Relaxed structures from a DFT study of Rh on Cu's site at the 1/2⟨110⟩ edge dislocation in Cu (Fm-3m)

They can include metastable forms and reference structures, such as a clean host or a free molecule. Learned potentials proposed many of the starting structures, and made any amorphous part.

The defect in the dipole's cell (Cu743Rh), relaxed in PBEsol with the first 506 atoms held:
744
Lattice="39.2928 0 0 0.0652 24.6673 2.1821 0 0 8.7284" pbc="T T T"
Cu 5.089 1.185 0.643
Cu 7.713 1.241 0.63
Cu 12.999 1.242 0.629
Cu 15.63 1.194 0.639
Cu 10.354 1.254 0.627
Cu 18.799 7.198 0.646
Cu 36.534 0.855 0.705
Cu 39.145 0.963 0.687
Cu 2.47 1.083 0.664
Cu 4.413 7.314 0.707
Cu 16.393 7.328 0.745
Cu 6.801 7.376 0.841
Cu 14.007 7.36 0.882
Cu 9.194 7.347 0.952
Cu 11.606 7.337 0.968
Cu 11.69 3.262 1.247
Cu 1.09 3.043 1.344
Cu 19.637 3.057 1.338
Cu 3.714 3.163 1.313
Cu 6.355 3.248 1.277
Cu 14.358 3.248 1.267
Cu 17.007 3.177 1.303
Cu 9.016 3.266 1.251
Cu 25.071 9.005 1.345
Cu 27.552 8.967 1.328
Cu 30.038 8.955 1.322
Cu 32.524 8.962 1.328
Cu 35.009 8.998 1.342
Cu 32.599 2.797 1.386
Cu 35.184 2.846 1.381
Cu 37.776 2.931 1.367
Cu 22.6 9.085 1.366
Cu 37.483 9.075 1.36
Cu 0.648 9.191 1.385
Cu 20.147 9.207 1.397
Cu 3.089 9.328 1.43
Cu 17.708 9.346 1.448
Cu 37.361 15.303 1.44
Cu 5.526 9.432 1.498
Cu 15.269 9.433 1.52
Cu 0.508 15.44 1.487
Cu 2.964 15.559 1.514
Cu 5.437 15.64 1.531
Cu 15.375 15.643 1.532
Cu 7.921 15.679 1.546
Cu 12.893 15.679 1.548
Cu 10.399 9.442 1.607
Cu 12.832 9.444 1.587
Cu 7.966 9.455 1.571
Cu 10.407 15.689 1.554
Cu 10.356 5.27 1.825
Cu 13.034 5.269 1.841
Cu 4.961 5.233 1.935
Cu 15.742 5.24 1.909
Cu 7.671 5.276 1.856
Cu 21.044 5.02 2.031
Cu 38.989 5.01 2.039
Cu 2.3 5.124 2.001
Cu 18.425 5.138 1.986
Cu 28.745 4.833 2.072
Cu 31.298 4.831 2.073
Cu 23.625 4.925 2.056
Cu 26.189 4.862 2.068
Cu 33.853 4.858 2.071
Cu 36.414 4.918 2.061
Cu 33.744 11.046 2.075
Cu 36.209 11.102 2.103
Cu 38.665 11.208 2.132
Cu 1.818 11.341 2.164
Cu 18.982 11.357 2.171
Cu 4.266 11.46 2.203
Cu 6.72 11.522 2.248
Cu 16.533 11.468 2.212
Cu 36.041 17.319 2.158
Cu 38.456 17.451 2.243
Cu 35.344 23.451 2.234
Cu 37.963 23.549 2.213
Cu 1.288 23.669 2.191
Cu 3.9 23.779 2.171
Cu 16.947 23.789 2.17
Cu 6.506 23.856 2.16
Cu 9.114 23.892 2.158
Cu 11.727 23.894 2.159
Cu 14.338 23.862 2.16
Cu 9.175 11.532 2.286
Cu 11.625 11.528 2.291
Cu 14.078 11.518 2.26
Cu 1.626 17.575 2.27
Cu 4.123 17.67 2.273
Cu 6.636 17.729 2.274
Cu 14.188 17.732 2.275
Cu 9.154 17.755 2.276
Cu 11.671 17.755 2.277
Cu 3.779 1.138 2.835
Cu 6.399 1.22 2.817
Cu 14.316 1.224 2.814
Cu 16.941 1.15 2.831
Cu 9.031 1.251 2.81
Cu 11.678 1.251 2.809
Cu 24.998 6.94 2.784
Cu 27.512 6.899 2.781
Cu 30.03 6.886 2.78
Cu 32.547 6.896 2.782
Cu 35.064 6.934 2.784
Cu 22.495 7.017 2.787
Cu 37.572 7.008 2.784
Cu 0.765 7.115 2.794
Cu 20.02 7.13 2.805
Cu 3.209 7.248 2.841
Cu 34.956 13.138 2.828
Cu 35.231 0.814 2.894
Cu 37.838 0.906 2.879
Cu 1.16 1.023 2.858
Cu 17.591 7.269 2.869
Cu 37.408 13.226 2.871
Cu 0.561 13.357 2.907
Cu 3.01 13.484 2.937
Cu 17.794 13.494 2.938
Cu 5.608 7.36 2.953
Cu 15.2 7.36 2.996
Cu 5.47 13.57 2.965
Cu 7.936 13.607 2.993
Cu 10.403 13.612 3.007
Cu 12.869 13.604 2.997
Cu 15.334 13.572 2.97
Cu 0.148 19.567 3.039
Cu 2.738 19.674 3.008
Cu 5.306 19.753 2.991
Cu 7.864 19.8 2.985
Cu 10.417 19.815 2.985
Cu 12.971 19.803 2.987
Cu 15.529 19.76 2.993
Cu 12.81 7.347 3.118
Cu 7.995 7.365 3.088
Cu 36.807 19.45 3.092
Cu 10.399 7.336 3.155
Cu 7.683 3.263 3.444
Cu 10.353 3.264 3.428
Cu 13.026 3.259 3.437
Cu 39.077 2.984 3.539
Cu 2.4 3.104 3.512
Cu 18.324 3.12 3.504
Cu 5.032 3.214 3.477
Cu 15.685 3.222 3.467
Cu 23.833 9.04 3.537
Cu 26.311 8.982 3.518
Cu 28.795 8.958 3.506
Cu 31.281 8.956 3.506
Cu 33.767 8.975 3.517
Cu 36.248 9.031 3.533
Cu 33.891 2.817 3.567
Cu 36.479 2.884 3.558
Cu 21.371 9.142 3.562
Cu 38.715 9.129 3.553
Cu 1.87 9.259 3.587
Cu 18.926 9.278 3.602
Cu 4.307 9.389 3.643
Cu 36.143 15.245 3.589
Cu 38.58 15.371 3.648
Cu 14.05 9.445 3.74
Cu 16.489 9.4 3.664
Cu 6.747 9.452 3.719
Cu 1.733 15.503 3.684
Cu 4.199 15.605 3.705
Cu 16.613 15.611 3.704
Cu 6.678 15.664 3.721
Cu 9.164 15.687 3.733
Cu 11.65 15.686 3.735
Cu 14.135 15.665 3.723
Cu 38.032 21.527 3.731
Cu 1.356 21.648 3.703
Cu 3.956 21.751 3.683
Cu 6.545 21.821 3.673
Cu 14.296 21.827 3.674
Cu 9.128 21.856 3.671
Cu 11.711 21.858 3.672
Cu 9.183 9.448 3.778
Cu 11.615 9.441 3.786
Cu 9.018 5.274 4.016
Cu 11.693 5.269 4.009
Cu 17.093 5.196 4.133
Cu 6.315 5.265 4.074
Cu 14.385 5.262 4.051
Cu 24.909 4.889 4.246
Cu 35.132 4.884 4.25
Cu 22.338 4.968 4.228
Cu 37.699 4.961 4.234
Cu 0.993 5.065 4.204
Cu 19.741 5.077 4.194
Cu 3.622 5.183 4.154
Cu 32.511 11.035 4.245
Cu 27.468 4.844 4.253
Cu 30.021 4.828 4.255
Cu 32.575 4.841 4.255
Cu 34.978 11.068 4.271
Cu 37.438 11.149 4.3
Cu 0.595 11.273 4.329
Cu 5.203 23.822 4.347
Cu 15.642 23.831 4.346
Cu 7.809 23.879 4.34
Cu 10.42 23.897 4.341
Cu 13.033 23.882 4.341
Cu 3.041 11.406 4.365
Cu 17.758 11.419 4.373
Cu 5.492 11.499 4.407
Cu 15.305 11.501 4.418
Cu 37.243 17.382 4.391
Cu 0.389 17.517 4.444
Cu 36.653 23.495 4.406
Cu 39.272 23.609 4.384
Cu 2.595 23.727 4.363
Cu 7.948 11.531 4.452
Cu 10.4 11.53 4.475
Cu 12.851 11.526 4.461
Cu 2.872 17.626 4.455
Cu 5.379 17.704 4.455
Cu 7.895 17.745 4.457
Cu 12.93 17.747 4.459
Cu 15.445 17.709 4.456
Cu 10.413 17.758 4.459
Cu 2.47 1.083 5.029
Cu 5.089 1.185 5.007
Cu 7.713 1.241 4.994
Cu 12.999 1.242 4.993
Cu 15.63 1.194 5.003
Cu 10.354 1.254 4.991
Cu 26.254 6.915 4.964
Cu 28.771 6.889 4.962
Cu 31.288 6.888 4.963
Cu 33.806 6.911 4.966
Cu 23.744 6.974 4.967
Cu 36.32 6.966 4.966
Cu 21.253 7.069 4.975
Cu 38.819 7.058 4.969
Cu 1.993 7.179 4.992
Cu 18.799 7.198 5.011
Cu 36.183 13.174 5.033
Cu 36.534 0.855 5.07
Cu 39.145 0.963 5.051
Cu 4.413 7.314 5.071
Cu 16.393 7.328 5.109
Cu 38.631 13.289 5.072
Cu 1.784 13.423 5.105
Cu 4.239 13.533 5.133
Cu 16.565 13.54 5.136
Cu 6.801 7.376 5.206
Cu 14.007 7.36 5.246
Cu 6.703 13.594 5.162
Cu 9.17 13.612 5.185
Cu 11.636 13.61 5.187
Cu 14.101 13.593 5.167
Cu 38.132 19.508 5.243
Cu 1.447 19.623 5.204
Cu 4.023 19.717 5.18
Cu 6.586 19.781 5.169
Cu 9.141 19.811 5.166
Cu 11.694 19.812 5.167
Cu 14.249 19.785 5.171
Cu 9.194 7.347 5.316
Cu 11.606 7.337 5.332
Cu 6.355 3.248 5.641
Cu 14.358 3.248 5.632
Cu 9.016 3.266 5.615
Cu 11.69 3.262 5.612
Cu 35.184 2.846 5.746
Cu 37.776 2.931 5.731
Cu 1.09 3.043 5.708
Cu 19.637 3.057 5.702
Cu 3.714 3.163 5.677
Cu 17.007 3.177 5.668
Cu 25.071 9.005 5.709
Cu 27.552 8.967 5.693
Cu 30.038 8.955 5.686
Cu 32.524 8.962 5.692
Cu 35.009 8.998 5.707
Cu 22.6 9.085 5.73
Cu 37.483 9.075 5.724
Cu 32.599 2.797 5.75
Cu 0.648 9.191 5.75
Cu 20.147 9.207 5.761
Cu 3.089 9.328 5.794
Cu 17.708 9.346 5.812
Cu 37.361 15.303 5.804
Cu 5.526 9.432 5.862
Cu 15.269 9.433 5.884
Cu 7.966 9.455 5.936
Cu 0.508 15.44 5.851
Cu 2.964 15.559 5.878
Cu 5.437 15.64 5.896
Cu 15.375 15.643 5.896
Cu 7.921 15.679 5.91
Cu 10.407 15.689 5.918
Cu 12.893 15.679 5.912
Cu 36.717 21.469 5.93
Cu 39.343 21.589 5.898
Cu 2.658 21.703 5.874
Cu 5.251 21.791 5.859
Cu 7.837 21.843 5.854
Cu 13.003 21.847 5.855
Cu 15.589 21.798 5.86
Cu 10.42 21.861 5.854
Cu 10.399 9.442 5.971
Cu 12.832 9.444 5.951
Cu 7.671 5.276 6.22
Cu 10.356 5.27 6.189
Cu 13.034 5.268 6.205
Cu 18.425 5.138 6.35
Cu 4.961 5.233 6.299
Cu 15.742 5.24 6.273
Cu 28.745 4.833 6.436
Cu 31.298 4.831 6.437
Cu 23.625 4.925 6.421
Cu 26.189 4.862 6.432
Cu 33.853 4.858 6.435
Cu 36.414 4.918 6.425
Cu 21.044 5.02 6.395
Cu 38.989 5.01 6.403
Cu 2.3 5.124 6.365
Cu 33.744 11.046 6.439
Cu 36.209 11.102 6.468
Cu 38.665 11.208 6.496
Cu 1.818 11.341 6.528
Cu 18.982 11.357 6.535
Cu 36.041 17.319 6.522
Cu 3.9 23.779 6.536
Cu 16.947 23.789 6.534
Cu 6.506 23.856 6.524
Cu 9.114 23.892 6.523
Cu 11.727 23.894 6.523
Cu 14.338 23.862 6.525
Cu 4.266 11.46 6.567
Cu 6.72 11.522 6.612
Cu 9.175 11.532 6.65
Cu 14.078 11.518 6.624
Cu 16.533 11.468 6.577
Cu 38.456 17.451 6.607
Cu 1.626 17.575 6.634
Cu 4.123 17.67 6.637
Cu 6.636 17.729 6.638
Cu 14.188 17.732 6.639
Cu 9.154 17.755 6.641
Cu 11.671 17.755 6.642
Cu 35.344 23.451 6.598
Cu 37.963 23.549 6.577
Cu 1.288 23.669 6.555
Cu 11.625 11.528 6.655
Cu 24.998 6.94 7.148
Cu 27.512 6.899 7.145
Cu 30.03 6.886 7.144
Cu 32.547 6.896 7.146
Cu 35.064 6.934 7.148
Cu 37.572 7.008 7.148
Cu 37.838 0.906 7.243
Cu 1.16 1.023 7.222
Cu 3.779 1.138 7.199
Cu 6.399 1.22 7.181
Cu 14.316 1.224 7.178
Cu 16.941 1.15 7.195
Cu 9.031 1.251 7.173
Cu 11.678 1.251 7.173
Cu 22.495 7.017 7.151
Cu 0.765 7.115 7.157
Cu 20.02 7.13 7.168
Cu 3.209 7.248 7.204
Cu 17.591 7.269 7.233
Cu 34.956 13.138 7.192
Cu 37.408 13.226 7.235
Cu 35.231 0.814 7.258
Cu 5.608 7.36 7.316
Cu 0.561 13.357 7.271
Cu 3.01 13.484 7.302
Cu 17.794 13.494 7.303
Cu 5.47 13.57 7.33
Cu 15.334 13.572 7.334
Cu 7.864 19.8 7.349
Cu 10.417 19.815 7.349
Cu 15.2 7.36 7.36
Cu 7.936 13.607 7.357
Cu 10.403 13.612 7.371
Cu 12.869 13.604 7.362
Cu 0.148 19.567 7.403
Cu 2.738 19.674 7.372
Cu 5.306 19.753 7.355
Cu 12.971 19.803 7.351
Cu 15.529 19.76 7.357
Cu 10.399 7.336 7.519
Cu 12.809 7.347 7.482
Cu 7.995 7.365 7.452
Cu 36.807 19.45 7.456
Cu 5.032 3.214 7.841
Cu 15.685 3.222 7.83
Cu 7.683 3.263 7.808
Cu 10.353 3.264 7.792
Cu 13.026 3.259 7.801
Cu 33.891 2.817 7.931
Cu 36.479 2.884 7.921
Cu 39.077 2.984 7.902
Cu 2.4 3.104 7.875
Cu 18.324 3.12 7.868
Cu 23.833 9.04 7.901
Cu 26.311 8.982 7.882
Cu 28.795 8.958 7.869
Cu 31.281 8.956 7.869
Cu 33.767 8.975 7.881
Cu 36.248 9.031 7.896
Cu 21.371 9.142 7.926
Cu 38.715 9.129 7.917
Cu 1.87 9.259 7.951
Cu 18.926 9.278 7.965
Cu 4.307 9.389 8.007
Cu 16.489 9.4 8.028
Cu 36.143 15.245 7.954
Cu 38.58 15.371 8.013
Cu 1.733 15.503 8.049
Cu 3.956 21.751 8.048
Cu 6.545 21.821 8.037
Cu 14.296 21.827 8.038
Cu 9.128 21.856 8.036
Cu 11.711 21.858 8.036
Cu 9.183 9.448 8.142
Cu 14.05 9.445 8.104
Cu 6.747 9.452 8.083
Cu 4.199 15.605 8.07
Cu 16.613 15.611 8.069
Cu 6.678 15.664 8.086
Cu 9.164 15.687 8.098
Cu 11.65 15.686 8.099
Cu 14.135 15.665 8.088
Cu 38.032 21.527 8.095
Cu 1.356 21.648 8.067
Cu 11.615 9.441 8.15
Cu 6.315 5.265 8.438
Cu 9.018 5.274 8.38
Cu 11.693 5.269 8.373
Cu 14.385 5.262 8.414
Cu 3.622 5.183 8.518
Cu 17.093 5.196 8.497
Cu 27.468 4.844 8.616
Cu 30.021 4.828 8.618
Cu 32.575 4.841 8.619
Cu 24.909 4.889 8.609
Cu 35.132 4.884 8.613
Cu 22.338 4.968 8.592
Cu 37.699 4.961 8.597
Cu 0.993 5.065 8.568
Cu 19.741 5.077 8.558
Cu 32.511 11.035 8.608
Cu 34.978 11.068 8.635
Cu 37.438 11.149 8.663
Cu 0.595 11.273 8.693
Cu 3.041 11.406 8.729
Cu 17.758 11.419 8.737
Cu 39.272 23.609 8.749
Cu 2.595 23.727 8.727
Cu 5.203 23.822 8.711
Cu 15.642 23.831 8.711
Cu 7.809 23.879 8.705
Cu 10.42 23.897 8.706
Cu 13.033 23.882 8.706
Cu 5.492 11.499 8.771
Cu 7.948 11.531 8.816
Cu 10.4 11.53 8.839
Cu 12.851 11.526 8.825
Cu 15.305 11.501 8.782
Cu 37.243 17.382 8.756
Cu 0.389 17.517 8.809
Cu 2.872 17.626 8.82
Cu 5.379 17.704 8.82
Cu 7.895 17.745 8.822
Cu 12.93 17.747 8.823
Cu 15.445 17.709 8.821
Cu 10.413 17.758 8.824
Cu 36.653 23.495 8.771
Cu 26.254 6.915 9.328
Cu 28.771 6.889 9.326
Cu 31.288 6.888 9.327
Cu 33.806 6.911 9.329
Cu 23.744 6.974 9.331
Cu 36.32 6.966 9.33
Cu 21.253 7.069 9.338
Cu 38.819 7.058 9.332
Cu 1.993 7.179 9.356
Cu 36.183 13.174 9.398
Cu 38.631 13.289 9.437
Cu 1.784 13.423 9.47
Cu 4.239 13.533 9.498
Cu 16.565 13.54 9.501
Cu 6.703 13.594 9.527
Cu 9.17 13.612 9.549
Cu 14.101 13.593 9.532
Cu 4.023 19.717 9.545
Cu 6.586 19.781 9.534
Cu 9.141 19.811 9.531
Cu 11.694 19.812 9.532
Cu 14.249 19.785 9.536
Cu 11.636 13.61 9.552
Cu 38.132 19.508 9.608
Cu 1.447 19.623 9.568
Cu 2.658 21.703 10.239
Cu 5.251 21.791 10.224
Cu 7.837 21.843 10.218
Cu 13.003 21.847 10.22
Cu 15.589 21.798 10.224
Cu 10.42 21.861 10.219
Cu 36.717 21.469 10.295
Cu 39.343 21.589 10.263
Cu 31.318 0.748 0.715
Cu 26.096 0.791 0.711
Cu 28.707 0.753 0.714
Cu 33.927 0.782 0.715
Cu 23.485 0.868 0.701
Cu 20.871 0.976 0.683
Cu 18.25 1.097 0.66
Cu 27.433 2.801 1.383
Cu 30.017 2.784 1.384
Cu 22.249 2.942 1.362
Cu 24.846 2.854 1.377
Cu 25.18 15.203 1.366
Cu 34.924 15.206 1.37
Cu 22.747 15.321 1.44
Cu 20.305 15.452 1.485
Cu 17.849 15.569 1.512
Cu 28.855 17.306 1.911
Cu 31.262 17.3 1.918
Cu 26.473 17.222 1.998
Cu 33.655 17.269 2.02
Cu 28.812 11.031 2.054
Cu 31.278 11.031 2.054
Cu 23.881 11.11 2.107
Cu 26.346 11.05 2.077
Cu 21.427 11.22 2.137
Cu 24.087 17.346 2.16
Cu 21.662 17.463 2.241
Cu 27.432 23.41 2.24
Cu 30.072 23.387 2.245
Cu 32.717 23.4 2.244
Cu 24.798 23.467 2.229
Cu 22.177 23.564 2.211
Cu 19.558 23.683 2.189
Cu 19.197 17.585 2.266
Cu 16.7 17.677 2.273
Cu 25.142 13.14 2.829
Cu 27.6 13.112 2.784
Cu 30.05 13.113 2.764
Cu 32.501 13.112 2.784
Cu 24.79 0.823 2.889
Cu 27.4 0.766 2.895
Cu 30.016 0.75 2.898
Cu 32.625 0.762 2.898
Cu 22.175 0.922 2.876
Cu 19.559 1.038 2.855
Cu 22.689 13.235 2.871
Cu 20.245 13.372 2.908
Cu 20.687 19.58 3.04
Cu 18.096 19.684 3.008
Cu 23.312 19.473 3.092
Rh 26.02 19.368 3.176
Cu 28.729 19.378 3.225
Cu 31.403 19.371 3.224
Cu 34.107 19.375 3.173
Cu 20.944 2.998 3.534
Cu 26.403 15.183 3.512
Cu 28.836 15.202 3.456
Cu 31.269 15.197 3.458
Cu 33.704 15.19 3.513
Cu 26.14 2.823 3.563
Cu 28.724 2.787 3.567
Cu 31.309 2.787 3.568
Cu 23.55 2.892 3.554
Cu 23.958 15.245 3.586
Cu 21.525 15.384 3.646
Cu 19.078 15.514 3.682
Cu 22.092 21.547 3.73
Cu 19.481 21.661 3.704
Cu 16.882 21.761 3.683
Cu 27.417 21.41 3.803
Cu 30.078 21.384 3.807
Cu 32.746 21.379 3.797
Cu 35.4 21.422 3.765
Cu 24.715 21.461 3.771
Cu 27.642 17.295 4.133
Cu 30.053 17.308 4.083
Cu 32.461 17.283 4.141
Cu 27.579 11.039 4.246
Cu 30.045 11.031 4.232
Cu 25.113 11.073 4.275
Cu 22.653 11.159 4.304
Cu 20.204 11.289 4.336
Cu 25.255 17.239 4.294
Cu 34.847 17.278 4.274
Cu 22.868 17.395 4.389
Cu 20.432 17.528 4.439
Cu 26.113 23.432 4.419
Cu 28.758 23.402 4.429
Cu 31.401 23.394 4.429
Cu 34.033 23.419 4.423
Cu 23.481 23.516 4.406
Cu 20.863 23.626 4.383
Cu 18.25 23.74 4.36
Cu 17.952 17.636 4.452
Cu 20.87 0.976 5.047
Cu 18.25 1.097 5.025
Cu 26.371 13.121 4.988
Cu 28.825 13.114 4.952
Cu 31.274 13.113 4.951
Cu 33.729 13.119 4.987
Cu 23.914 13.177 5.034
Cu 28.704 0.748 5.078
Cu 26.095 0.788 5.074
Cu 31.32 0.75 5.08
Cu 33.929 0.783 5.08
Cu 23.487 0.863 5.065
Cu 21.467 13.302 5.072
Cu 19.02 13.437 5.106
Cu 21.983 19.521 5.244
Cu 19.382 19.635 5.204
Cu 16.809 19.726 5.181
Cu 24.637 19.401 5.328
Cu 35.467 19.403 5.312
Cu 27.408 19.378 5.407
Cu 30.08 19.374 5.413
Cu 32.758 19.368 5.386
Cu 30.053 15.202 5.63
Cu 27.433 2.8 5.747
Cu 30.016 2.782 5.748
Cu 22.25 2.941 5.726
Cu 24.845 2.853 5.741
Cu 25.179 15.2 5.739
Cu 27.62 15.196 5.659
Cu 32.486 15.189 5.661
Cu 34.924 15.206 5.734
Cu 22.743 15.313 5.801
Cu 20.304 15.451 5.848
Cu 17.848 15.568 5.877
Cu 23.409 21.482 5.929
Cu 20.786 21.603 5.9
Cu 18.18 21.714 5.874
Cu 26.061 21.39 5.95
Cu 28.746 21.387 5.99
Cu 31.413 21.379 5.989
Cu 34.076 21.392 5.965
Cu 28.853 17.302 6.275
Cu 31.262 17.299 6.281
Cu 28.811 11.034 6.418
Cu 31.278 11.031 6.417
Cu 26.345 11.052 6.441
Cu 26.456 17.276 6.382
Cu 33.656 17.269 6.385
Cu 23.882 11.109 6.472
Cu 21.428 11.222 6.502
Cu 24.065 17.319 6.527
Cu 21.654 17.462 6.603
Cu 19.195 17.586 6.632
Cu 16.7 17.677 6.636
Cu 27.427 23.4 6.602
Cu 30.079 23.393 6.612
Cu 32.72 23.401 6.61
Cu 24.801 23.457 6.59
Cu 22.175 23.563 6.576
Cu 19.556 23.684 6.554
Cu 27.598 13.117 7.149
Cu 30.05 13.113 7.127
Cu 32.502 13.111 7.148
Cu 22.179 0.918 7.239
Cu 19.561 1.037 7.218
Cu 25.142 13.142 7.196
Cu 22.69 13.238 7.236
Cu 30.012 0.745 7.26
Cu 24.791 0.823 7.252
Cu 27.4 0.765 7.258
Cu 32.624 0.761 7.262
Cu 20.244 13.371 7.272
Cu 20.68 19.58 7.404
Cu 18.095 19.684 7.374
Cu 26.02 19.383 7.528
Cu 34.11 19.375 7.537
Cu 23.312 19.459 7.457
Cu 28.738 19.372 7.587
Cu 31.414 19.37 7.59
Cu 28.841 15.196 7.818
Cu 31.271 15.196 7.821
Cu 26.14 2.822 7.927
Cu 28.725 2.787 7.93
Cu 31.308 2.785 7.931
Cu 23.549 2.893 7.917
Cu 20.945 2.997 7.897
Cu 26.402 15.195 7.876
Cu 33.704 15.189 7.878
Cu 23.961 15.251 7.956
Cu 21.525 15.383 8.01
Cu 19.079 15.515 8.046
Cu 16.884 21.761 8.049
Cu 24.736 21.433 8.118
Cu 27.395 21.381 8.149
Cu 35.398 21.422 8.131
Cu 22.1 21.54 8.096
Cu 19.482 21.662 8.068
Cu 30.074 21.379 8.175
Cu 32.747 21.38 8.162
Cu 30.06 17.306 8.448
Cu 27.656 17.279 8.491
Cu 32.463 17.282 8.505
Cu 27.579 11.037 8.609
Cu 30.046 11.029 8.596
Cu 25.112 11.073 8.639
Cu 25.266 17.285 8.633
Cu 34.848 17.278 8.638
Cu 22.653 11.161 8.668
Cu 20.205 11.29 8.7
Cu 20.866 23.623 8.746
Cu 18.25 23.74 8.726
Cu 22.87 17.391 8.756
Cu 20.433 17.529 8.805
Cu 17.95 17.636 8.817
Cu 26.113 23.427 8.781
Cu 28.748 23.39 8.789
Cu 31.399 23.391 8.793
Cu 34.034 23.42 8.788
Cu 23.49 23.506 8.766
Cu 28.827 13.107 9.314
Cu 31.276 13.112 9.316
Cu 26.37 13.118 9.35
Cu 33.729 13.119 9.351
Cu 23.914 13.18 9.398
Cu 21.468 13.305 9.438
Cu 19.021 13.437 9.47
Cu 16.81 19.726 9.546
Cu 21.992 19.521 9.609
Cu 19.385 19.635 9.569
Cu 24.649 19.421 9.653
Cu 27.386 19.363 9.725
Cu 35.465 19.403 9.677
Cu 30.07 19.374 9.776
Cu 32.756 19.367 9.753
Cu 27.627 15.176 10.018
Cu 30.054 15.202 9.996
Cu 32.486 15.19 10.026
Cu 18.183 21.714 10.239
Cu 26.064 21.412 10.315
Cu 28.729 21.377 10.346
Cu 34.073 21.392 10.33
Cu 23.414 21.487 10.29
Cu 20.79 21.601 10.262
Cu 31.409 21.377 10.352
